Relaxed surfaces of Sr5Ir2O9 (P321)

Miller indices refer to the conventional cell with roughly a = 9.7 Å, c = 8.5 Å. A slab's termination, or an adsorbate's site, needn't be the most stable one. Unless it was free, the lattice is the bulk crystal's, which may come from another functional.

A (01-12) slab (18 Ir, 81 O and 45 Sr atoms), relaxed in r2SCAN with the first 65 atoms held:
144
Lattice="9.7408 0 0 0 18.8629 0 0 0 28.7535" pbc="T T F"
O 8.093 3.015 11.951
O 9.095 7.546 11.959
O 9.111 17.192 12.015
O 5.746 10.878 12.071
O 5.522 1.677 12.211
O 6.505 6.011 12.232
Sr 1.774 6.52 12.224
Sr 6.453 15.656 12.372
Ir 4.87 12.653 12.497
O 0.772 1.66 12.629
O 3.881 5.011 12.732
Sr 7.951 0.498 12.774
O 1.582 15.716 12.753
Sr 0 9.714 12.905
O 3.195 0.092 13.003
O 4.063 14.455 12.973
Sr 3.548 9.771 13.061
Ir 4.87 6.714 13.194
O 8.788 14.741 13.24
O 5.893 17.945 13.509
Sr 0 3.772 13.598
Sr 6.193 3.772 13.598
Sr 1.705 13.204 13.598
O 6.486 13.204 13.598
O 5.893 8.463 13.688
Ir 4.87 0.831 14.002
O 8.788 11.667 13.956
Sr 3.548 16.637 14.136
O 3.195 7.453 14.193
O 4.063 11.953 14.224
Sr 0 16.694 14.291
Sr 7.951 7.047 14.423
O 1.582 10.692 14.444
O 3.881 2.534 14.465
O 0.772 5.885 14.567
Ir 4.87 13.755 14.7
Sr 6.453 10.752 14.824
Sr 1.774 1.024 14.972
O 6.505 1.534 14.965
O 5.522 5.868 14.985
O 5.746 15.529 15.126
O 9.095 -0.001 15.238
O 8.093 4.529 15.245
O 9.111 9.215 15.182
Sr 3.112 4.998 15.447
Ir 4.87 7.814 15.393
Sr 7.983 13.864 15.522
Ir 0 11.049 15.576
O 4.225 0.001 15.731
O 3.223 14.333 15.724
O 0.875 3.333 15.843
O 4.241 9.647 15.787
O 0.652 12.994 15.984
O 1.635 17.329 16.004
Sr 6.644 17.838 15.997
Sr 1.583 8.11 16.145
Ir 0 5.108 16.269
O 5.643 12.977 16.402
O 6.453 8.171 16.525
Sr 3.081 11.815 16.546
O 8.752 16.328 16.504
Sr 4.87 2.168 16.678
O 8.933 6.91 16.745
Sr 8.418 2.226 16.833
O 8.066 11.41 16.776
O 0.817 1.181 6.767
O 7.939 0.708 7.994
O 8.601 13.804 7.956
Ir 9.693 1.372 8.226
O 0.187 9.803 8.841
O 1.681 13.904 8.82
Sr 4.45 17.786 8.902
Ir 9.667 14.548 9.082
O 8.882 3.03 9.18
Sr 8.393 17.509 9.499
O 1.317 1.796 9.589
O 8.044 7.577 9.553
Sr 5.261 11.615 9.776
Sr 6.817 1.791 9.92
Sr 1.394 11.61 9.916
O 0.859 16.166 9.892
Ir 9.511 8.629 10.139
O 3.801 0.639 10.246
O 8.117 15.144 10.312
O 6.266 18.291 10.356
O 8.927 0.774 10.495
Sr 4.773 5.498 10.536
Sr 8.63 5.392 10.589
Sr 2.925 14.754 10.83
Ir 0.024 2.53 10.902
O 5.741 13.49 10.877
O 4.083 16.888 11.045
O 1.458 9.146 11.158
O 3.424 12.03 11.197
Sr 1.503 18.444 11.175
O 0.972 4.391 11.379
O 4.284 7.495 11.408
Sr 6.695 8.457 11.417
O 0.671 13.281 11.493
Ir 0.008 15.327 11.568
Ir 4.818 18.639 11.716
Sr 8.065 12.807 11.887
Sr 2.991 2.543 11.966
O 3.938 7.176 17.019
Ir 0.049 18.044 16.951
O 1.652 5.68 17.248
O 1.018 10.47 17.309
Sr 1.107 15.023 17.328
Sr 6.68 5.719 17.4
Sr 4.804 15.088 17.398
O 1.108 0.889 17.455
Ir 9.65 12.199 17.783
O 3.754 3.94 17.898
O 8.062 18.754 17.866
O 8.971 4.399 18
Sr 8.674 9.013 17.951
O 6.466 3.273 18.088
Sr 4.885 9.038 18.139
O 8.522 13.86 18.133
O 5.634 17.001 18.357
Sr 3.143 18.431 18.379
Ir 0.104 6.199 18.487
Sr 6.675 12.192 18.559
O 1.54 12.95 18.631
Sr 1.49 3.027 18.703
O 1.079 7.935 18.741
O 0.821 17.146 18.657
O 4.222 11.12 18.813
Sr 8.032 16.361 18.924
O 4.479 1.484 18.995
Sr 3.147 6.025 19.083
Ir 0.028 0.175 19.208
O 8.93 11.207 19.342
Ir 5.036 3.386 19.427
O 8.224 6.701 19.401
O 8.97 1.953 19.468
O 5.481 5.267 19.622
Sr 1.813 10.832 19.604
Sr 6.708 0.709 19.831
O 0.968 5.206 19.942
O 1.57 0.601 20.112
Sr 8.018 4.252 20.215
O 8.627 18.179 20.476
O 6.038 2.818 20.893
